Relaxed structures: amorphous Zr64Y36 oxynitride with 8% N

A learned potential made each cell by melting and quenching, and DFT then relaxed it at 0 K.

A cell of the glass, with its volume free (N5O58Y13Zr23), relaxed in r2SCAN+rVV10:
99
Lattice="10.89 0 0 0 10.89 0 0 0 10.89" pbc="T T T"
Zr 8.74 2.8 0.01
O 9.671 9.371 0.088
O 10.283 1.34 0.357
Zr 3.794 3.268 0.392
N 10.379 4.033 0.361
N 2.789 8.408 0.355
O 4.177 10.548 0.467
O 6.04 7.416 0.684
Zr 7.885 8.373 0.902
O 7.648 4.507 0.988
O 4.983 4.882 1.234
O 7.57 1.848 1.302
Y 0.404 8.412 1.267
Y 6.031 0.26 1.43
N 2.028 2.457 1.537
O 9.421 7.013 1.46
O 5.024 2.247 1.606
O 1.368 10.372 1.763
O 1.628 6.457 1.923
Zr 3.285 9.573 2.042
Y 0.934 4.382 2.155
Zr 6.373 3.559 2.277
O 8.029 9.943 2.321
O 5.352 9.245 2.625
Y 5.199 6.844 2.76
Y 8.939 0.972 2.884
O 7.428 7.604 2.88
Zr 1.412 1.167 3.009
O 10.585 2.682 3.293
O 3.178 0.228 3.435
O 3.228 7.945 3.461
O 0.142 8.103 3.519
O 6.359 0.636 3.577
O 7.888 2.839 3.657
O 10.534 5.448 3.659
Zr 9.25 7.122 3.687
O 10.679 0.068 3.924
N 5.415 4.398 3.978
O 2.395 4.879 4.046
Zr 1.69 6.824 4.049
Zr 6.822 9.383 4.107
Zr 9.455 3.926 4.527
N 5.969 7.303 4.924
O 2.027 1.981 5.047
O 8.396 5.733 4.951
O 8.255 0.263 5.094
Zr 3.589 3.574 5.056
Zr 6.736 1.732 5.221
O 8.793 8.565 5.21
Y 3.386 10.878 5.548
O 4.712 1.803 5.589
Zr 6.443 5.307 5.562
O 5.423 9.896 5.645
Zr 10.1 10.218 5.631
O 7.752 3.517 5.994
O 0.774 6.775 6.041
O 1.278 9.636 6.014
O 10.52 3.687 6.191
O 3.411 7.047 6.418
O 4.921 4.132 6.55
Zr 5.151 8.092 6.607
O 10.345 1.029 6.818
O 2.37 3.941 6.899
Zr 1.18 2.083 7.108
O 6.87 1.451 7.321
Zr 0.543 5.22 7.346
O 2.867 1.004 7.435
Zr 1.807 8.238 7.4
O 6.202 6.304 7.466
Y 8.859 2.746 7.686
Y 8.252 7.533 7.784
Y 4.726 2.182 8.009
Y 3.881 5.402 7.95
O 3.557 9.126 7.978
O 8.972 9.674 8.011
O 6.406 8.806 8.149
O 9.838 6 8.257
O 1.874 6.31 8.498
O 0.32 3.391 8.567
Zr 7.048 10.709 8.635
O 0.901 9.314 8.877
O 5.141 0.284 9.003
O 0.854 0.981 9.138
O 8.58 1.176 9.329
O 8.186 4.04 9.358
O 4.935 3.866 9.464
Zr 10.183 10.575 9.502
Y 2.775 10.758 9.461
O 4.294 6.587 9.707
O 3.022 2.094 9.82
O 8.007 7.037 9.943
Y 4.939 8.68 10.115
Y 6.284 5.477 10.311
Zr 0.944 2.569 10.516
Zr 9.639 5.809 10.46
O 0.362 6.909 10.464
Zr 2.346 6.544 10.644
O 6.914 9.883 10.6
O 2.211 4.502 10.879

A cell of the glass, with its volume free (N5O58Y13Zr23), relaxed in r2SCAN+rVV10:
99
Lattice="11.1519 0 0 0 11.1519 0 0 0 11.1519" pbc="T T T"
O 1.864 8.816 0.04
Y 2.349 1.472 0.086
Zr 3.931 9.114 0.242
O 9.336 3.202 0.263
O 4.559 1.731 0.61
Y 7.482 9.523 0.583
O 5.918 7.771 0.897
O 5.568 10.471 0.914
O 6.919 2.924 1.213
O 2.902 10.8 1.247
O 8.84 0.419 1.425
Zr 10.348 7.657 1.533
Zr 4.843 3.562 1.676
O 3.564 5.378 1.808
O 1.095 6.965 1.822
Zr 1.694 4.682 1.921
O 10.897 9.529 1.873
N 2.333 2.754 1.978
Zr 8.698 2.38 2.165
O 3.711 8.41 2.303
O 8.499 8.531 2.253
Zr 5.042 6.885 2.481
Y 1.77 9.326 2.534
Y 4.512 0.388 2.59
O 10.657 2.997 2.684
O 5.906 5.027 2.792
O 9.74 6.216 2.808
Y 9.52 10.427 3.352
N 4.867 2.464 3.521
O 8.368 3.935 3.507
Zr 1.22 2.15 3.646
O 1.117 4.526 3.935
O 2.587 0.384 3.951
O 8.535 1.237 4.002
Zr 10.172 4.638 3.987
Y 8.112 7.183 4.045
O 5.907 7.529 4.176
N 11.107 0.6 4.369
O 0.863 8.992 4.535
Y 6.489 3.71 4.559
O 9.288 8.78 4.942
O 5.124 11.124 4.98
Zr 4.03 1.721 5.366
O 2.19 2.662 5.426
O 9.543 6.047 5.503
O 10.612 3.396 5.642
O 6.9 5.605 5.608
Zr 1.377 10.713 5.636
Zr 9.728 1.544 5.733
Zr 10.846 7.928 6.008
O 8.076 3.076 6.166
O 1.005 6.333 6.151
Zr 1.314 4.32 6.325
O 4.144 8.368 6.361
O 5.335 2.749 6.544
Zr 5.937 7.215 6.518
N 3.063 0.335 6.798
O 6.626 9.04 6.824
Zr 4.837 10.258 6.751
O 0.212 0.696 6.964
Zr 8.38 4.978 7.032
O 1.149 9.073 7.039
O 8.524 0.596 7.063
O 3.05 4.817 7.13
Y 2.735 7.06 7.368
Zr 7.133 2.037 7.725
O 7.6 6.714 7.827
O 9.87 8.242 7.822
O 5.996 0.278 7.982
O 0.818 3.403 8.079
O 4.889 6.399 8.074
Zr 1.759 1.389 8.21
Y 8.108 9.915 8.23
O 6.909 4.226 8.273
Y 4.604 3.955 8.546
O 9.834 5.202 8.519
O 1.384 7.147 8.996
O 8.68 2.53 9.094
Y 0.575 9.303 9.236
O 3.263 2.297 9.291
Zr 9.116 6.987 9.324
O 6.055 2.351 9.506
O 1.756 11.108 9.527
O 9.854 10.226 9.642
O 4.489 9.972 9.654
Zr 10.902 3.835 9.862
O 7.636 8.34 9.892
Y 5.967 6.669 10.046
O 7.418 0.005 10.16
Zr 5.483 0.535 10.195
O 0.352 1.954 10.21
Y 9.512 0.954 10.479
Zr 7.437 3.73 10.472
O 7.983 5.69 10.529
O 3.799 7.167 10.603
O 5.423 4.6 10.716
O 10.528 7.491 10.713
Zr 1.836 6.789 10.853
N 1.036 4.807 11.079

A cell of the glass, with its volume free (N5O58Y13Zr23), relaxed in r2SCAN+rVV10:
99
Lattice="11.0229 0 0 0 11.0229 0 0 0 11.0229" pbc="T T T"
O 8.336 9.478 0.085
O 4.426 3.57 0.269
O 3.423 0.907 0.397
O 8.322 6.742 0.367
O 0.449 9.73 0.424
O 0.493 1.497 0.496
O 6.119 10.966 0.516
O 10.021 4.459 0.62
N 3.163 9.189 0.587
Zr 0.88 5.432 0.702
O 5.882 8.414 0.838
Y 6.156 2.104 0.925
Zr 9.801 2.498 1.001
Zr 4.175 7.326 0.986
Y 9.962 8.216 1
Zr 7.16 5.294 1.439
O 8.214 1.205 1.623
Y 2.086 10.868 1.787
N 1.94 4.608 2.109
O 5.303 5.828 2.14
Y 7.138 9.781 2.078
O 0.148 6.76 2.331
Y 3.813 3.588 2.49
N 7.334 3.603 2.632
O 3.136 7.335 2.779
O 5.144 1.732 2.927
O 10.202 2.398 2.983
O 9.203 8.688 3.022
O 8.09 6.123 3.144
O 2.381 1.867 3.189
O 0.525 10.624 3.531
O 3.351 10.246 3.563
Zr 8.258 1.772 3.666
Zr 1.942 5.879 3.686
O 6.178 8.63 3.737
Zr 9.843 6.761 3.974
O 7.713 10.792 4.017
O 3.523 4.814 4.274
Y 4.879 6.947 4.253
Zr 4.063 0.916 4.429
Zr 0.683 1.57 4.372
O 0.202 5.299 4.547
Zr 7.481 4.651 4.589
Zr 9.796 9.945 4.639
O 9.684 0.921 4.942
Y 1.927 9.198 4.857
O 10.898 8.101 5.11
O 7.961 2.883 5.334
O 5.84 5.312 5.362
O 2.955 7.233 5.44
Zr 6.643 9.464 5.47
O 2.242 0.901 5.57
O 9.007 5.659 5.584
O 5.425 11.008 5.785
O 4.418 2.379 5.877
O 0.086 2.688 5.993
O 8.557 9.117 6.098
O 5.503 8.036 6.298
Y 4.061 4.381 6.409
Zr 10.674 4.617 6.436
N 0.125 10.406 6.4
O 1.767 4.689 6.749
O 3.001 9.648 6.663
Y 9.765 1.282 7.124
Zr 1.814 0.068 7.41
Zr 3.768 7.915 7.376
Y 5.33 1.358 7.535
Y 10.247 8.51 7.571
O 7.639 1.105 7.797
O 10.832 5.976 7.933
O 5.974 3.677 7.981
O 9.341 3.716 8.026
O 4.05 5.966 8.11
O 1.822 7.484 8.208
Zr 1.93 5.471 8.553
O 0.717 1.378 8.702
O 3.39 3.7 8.724
O 3.558 0.632 8.754
O 8.502 7.42 8.802
O 9.418 10.382 8.771
Zr 7.658 2.994 8.905
O 0.985 9.817 8.937
O 3.775 8.826 9.194
O 6.308 9.628 9.158
Zr 5.068 4.609 9.633
Y 9.467 5.597 9.623
O 6.214 1.578 9.729
Zr 7.617 11.007 9.765
Zr 10.835 0.114 10.043
O 1.088 4.289 10.011
Y 2.419 2.351 10.088
Zr 7.053 7.893 10.134
O 9.13 1.577 10.161
Zr 1.847 8.4 10.152
O 5.593 6.428 10.384
Zr 4.417 10.405 10.424
N 7.223 4.123 10.545
O 0.094 7.085 10.5
O 2.667 6.471 10.78

A cell of the glass, with its volume free (N5O58Y13Zr23), relaxed in r2SCAN+rVV10:
99
Lattice="10.795 0 0 0 10.795 0 0 0 10.795" pbc="T T T"
O 6.485 5.535 0.01
Zr 4.413 1.439 0.084
O 3.915 3.552 0.094
O 1.994 8.749 0.439
O 4.06 10.238 0.563
Zr 7.605 1.809 0.795
Y 9.67 4.264 1.041
Zr 7.207 7.326 1.103
O 3.77 6.886 1.202
O 0.413 2.121 1.296
Zr 2.106 3.366 1.277
Y 9.338 9.965 1.348
Zr 1.869 10.62 1.28
Zr 1.743 6.951 1.438
Zr 5.643 4.343 1.596
O 5.762 1.315 1.674
O 0.863 5.07 1.819
O 8.656 6.054 1.835
O 0.07 8.075 1.85
N 3.077 1.506 1.954
N 7.48 3.509 1.993
O 8.667 0.995 2.442
O 3.696 4.334 2.501
O 6.021 8.452 2.491
Y 4.852 10.347 2.648
O 6.209 5.906 2.777
O 8.521 8.513 2.79
O 2.858 9.444 2.977
O 0.456 10.508 2.989
O 1.583 3.221 3.416
O 9.729 3.98 3.352
Y 10.631 1.826 3.521
O 1.929 6.711 3.619
Y 4.31 6.943 3.56
Zr 3.56 2.583 3.745
Zr 8.169 5.413 3.695
Zr 10.482 8.256 3.815
O 5.477 3.157 3.87
Y 7.317 1.972 3.989
Zr 0.675 5.053 3.97
Zr 7.176 8.75 4.301
O 6.565 10.687 4.365
O 4.006 0.638 4.457
N 9.943 6.43 4.511
Zr 2.168 10.375 4.692
N 5.108 8.527 5.132
O 7.632 4.002 5.198
O 1.148 1.222 5.311
O 7.351 6.912 5.308
O 9.056 9.177 5.256
O 9.15 1.667 5.409
O 0.912 8.9 5.449
O 4.644 5.929 5.524
O 3.27 3.308 5.626
O 0.271 3.922 5.659
Y 5.421 3.917 5.974
Zr 5.139 10.422 6.062
O 5.908 1.659 6.466
Zr 9.192 3.475 6.5
N 3.155 10.126 6.556
Y 9.231 7.313 6.687
Y 9.896 10.721 6.693
Zr 1.67 2.827 6.801
Zr 5.646 7.212 6.809
Y 2.289 7.893 7.036
O 9.244 5.282 7.435
O 6.255 9.285 7.454
O 1.951 4.82 7.656
O 0.399 7.077 7.843
O 8.179 0.403 8.039
O 0.832 0.841 7.98
O 7.684 3.296 7.951
O 5.595 4.925 7.962
O 10.612 3.091 8.068
O 7.392 7.038 8.128
O 3.133 2.474 8.168
O 4.062 7.168 8.193
O 9.471 9.03 8.151
Zr 6.649 1.567 8.333
Zr 2.79 0.249 8.372
Zr 0.241 5.187 8.781
O 2.179 9.138 8.809
O 4.827 0.49 8.928
Y 3.651 4.599 8.943
Zr 7.504 5.177 8.947
Zr 7.625 9.247 9.169
Y 0.231 8.414 9.762
Zr 0.213 1.822 9.869
O 9.283 5.305 9.956
O 6.19 2.465 10.153
O 1.063 3.728 10.215
O 1.232 6.407 10.246
O 2.281 1.097 10.307
Y 3.99 8.296 10.258
O 6.188 8.299 10.363
O 9.171 2.456 10.459
O 8.758 8.26 10.706
O 0.076 10.575 10.707
O 7.704 10.707 10.659

A cell of the glass, with its volume free (N5O58Y13Zr23), relaxed in r2SCAN+rVV10:
99
Lattice="11.1517 0 0 0 11.1517 0 0 0 11.1517" pbc="T T T"
O 1.358 6.205 0.123
Y 6.128 6.864 0.115
Zr 2.387 4.353 0.247
O 10.136 7.016 0.152
O 0.353 3.456 0.27
O 6.331 2.642 0.358
O 3.268 10.989 0.495
O 9.329 10.631 0.611
Zr 7.811 0.856 0.721
O 8.707 4.189 0.718
O 1.447 8.906 0.688
O 7.597 8.173 1.11
O 4.305 8.075 1.257
Zr 0.475 7.187 1.728
O 1.076 0.506 1.776
O 5.893 5.712 2.007
O 10.164 8.7 1.991
O 9.445 1.471 2.075
Zr 10.202 3.484 2.101
O 2.648 3.585 2.069
Y 6.884 3.77 2.329
O 0.057 5.338 2.411
Y 2.874 9.614 2.403
Zr 10.474 10.75 2.432
O 6.728 1.422 2.623
O 2.31 7.029 2.704
Zr 4.612 7.04 2.966
Zr 8.245 8.342 2.953
O 3.675 0.409 3.132
Zr 2.083 1.806 3.129
O 8.569 10.286 3.337
O 8.724 3.428 3.476
O 0.477 3.052 3.572
O 0.877 9.706 3.611
O 9.255 6.811 3.749
O 6.404 7.864 3.704
Y 1.907 5.044 3.868
Zr 8.291 1.131 4.137
Zr 5.163 1.313 4.148
O 4.112 5.474 4.175
O 3.508 2.768 4.334
O 10.354 0.655 4.354
O 6.067 3.198 4.412
O 4.096 8.6 4.389
N 6.567 11.149 5.007
N 1.535 1.229 5.276
Zr 6.069 9.149 5.417
O 1.819 6.669 5.494
Zr 0.671 10.518 5.45
Zr 10.897 2.472 5.564
Zr 5.398 4.792 5.552
Zr 8.921 6.344 5.598
O 1.492 3.955 5.93
O 10.072 4.592 5.912
O 7.863 8.176 5.947
N 8.601 1.9 6.052
O 4.438 1.084 6.191
O 7.397 5.09 6.16
Zr 2.925 2.531 6.28
Zr 3.267 7.796 6.292
O 5.003 6.629 6.501
O 2.212 9.609 6.454
O 10.414 10.382 6.828
O 4.341 3.993 7.018
O 10.184 7.006 7.038
Y 6.556 1.013 7.147
Zr 8.647 3.616 7.144
N 4.932 9.42 7.095
Y 0.821 5.679 7.164
Zr 3.476 10.784 7.645
N 10.777 2.437 7.665
Y 9.144 8.81 7.72
O 2.438 1.51 7.998
O 2.684 6.897 8.109
O 7.769 10.635 8.102
O 6.983 2.936 8.196
Y 9.761 0.549 8.628
Y 4.663 5.703 8.59
O 5.003 0.436 8.857
O 9.103 4.444 8.99
Zr 1.096 2.55 9.145
O 1.123 4.603 9.106
Y 6.12 9.607 9.251
O 2.569 9.844 9.296
O 10.338 9.558 9.492
O 4.977 7.76 9.634
O 7.866 8.223 9.561
O 6.43 5.24 9.844
O 0.336 0.915 10.007
Zr 7.548 3.6 10.083
O 8.5 1.686 10.18
O 2.961 2.718 10.369
Y 2.881 7.673 10.375
Y 10.515 5.138 10.459
O 3.822 5.586 10.661
Y 4.641 1.271 10.819
Zr 1.507 10.656 10.803
Zr 9.235 8.733 10.984
O 6.369 10.883 11.134

A cell of the glass, with its volume free (N5O58Y13Zr23), relaxed in r2SCAN+rVV10:
99
Lattice="10.8483 0 0 0 10.8483 0 0 0 10.8483" pbc="T T T"
Zr 1.242 2.427 0.157
Zr 4.785 8.691 0.167
Zr 1.709 9.077 0.352
O 5.011 4.846 0.529
Y 9.546 6.934 0.576
O 4.99 2.124 0.726
O 5.959 10.263 0.737
O 2.203 4.501 0.844
Y 9.619 0.202 1.17
N 7.877 1.922 1.203
O 7.659 5.548 1.215
O 6.042 7.554 1.231
Zr 8.871 3.818 1.297
N 1.049 7.329 1.387
O 2.574 1.978 1.638
O 10.655 2.483 1.718
O 10.35 5.198 1.729
O 9.331 8.85 1.668
O 0.796 10.229 1.768
Zr 4.032 3.674 1.922
O 3.458 8.927 1.863
Y 4.023 0.376 2.015
Zr 1.302 5.347 2.624
Y 7.184 9.176 2.625
O 3.935 6.01 2.91
Y 6.295 5.931 2.97
Zr 0.219 8.578 3.036
O 8.016 3.766 3.136
O 8.498 0.181 3.165
Zr 7.164 1.812 3.249
O 7.975 7.248 3.344
O 5.788 0.149 3.42
O 5.301 3.052 3.399
O 2.622 3.826 3.435
Y 1.124 2.174 3.472
Zr 3.444 7.849 3.667
O 5.416 8.243 3.815
O 1.782 9.272 4.028
O 1.452 6.743 4.104
O 2.973 0.907 4.17
O 0.204 4.245 4.214
O 9.859 8.765 4.596
O 0.317 0.735 4.796
Y 8.935 4.137 5.092
O 7.043 5.473 5.061
O 8.018 1.972 5.154
Y 3.918 2.667 5.268
Zr 8.357 7.451 5.294
O 7.354 9.342 5.343
Zr 5.432 9.934 5.35
Y 9.222 10.751 5.381
O 3.639 8.988 5.527
Zr 1.894 10.585 5.647
Zr 0.959 5.606 5.843
N 9.788 6.142 5.881
O 5.242 0.947 6.068
O 2.273 4.002 6.159
O 4.53 6.509 6.494
O 2.567 1.431 6.837
O 5.241 3.5 6.832
Zr 6.072 5.342 6.865
O 0.192 10.287 7.031
O 1.765 7.058 7.086
Y 6.906 1.961 7.166
O 7.372 6.956 7.186
O 8.173 4.041 7.255
O 8.214 0.051 7.389
O 0.037 4.551 7.463
O 5.29 9.509 7.477
N 9.519 8.309 7.649
Zr 3.857 7.92 7.703
O 2.506 9.584 7.677
O 10.685 1.947 7.781
Zr 1.619 3.103 7.822
Zr 9.279 6.348 8.017
Zr 0.677 8.499 8.095
Y 3.75 0.377 8.429
Y 7.344 8.892 8.366
Zr 9.835 0.206 8.659
Zr 9.501 3.393 8.711
O 2.893 4.763 8.829
O 6.161 4.879 8.912
O 5.563 1.541 8.977
O 8.192 1.944 9.116
O 2.675 2.139 9.435
O 0.016 6.681 9.426
N 5.319 7.687 9.357
Y 4.602 3.51 9.574
O 0.593 3.852 9.745
O 8.114 7.174 9.746
O 2.58 7.671 9.734
O 0.281 9.578 9.816
Zr 1.736 5.758 10.071
O 8.29 10.409 10.114
O 8.941 4.607 10.169
O 10.655 1.241 10.289
Zr 6.469 6.142 10.437
O 3.369 10.264 10.529
Zr 6.815 1.062 10.577
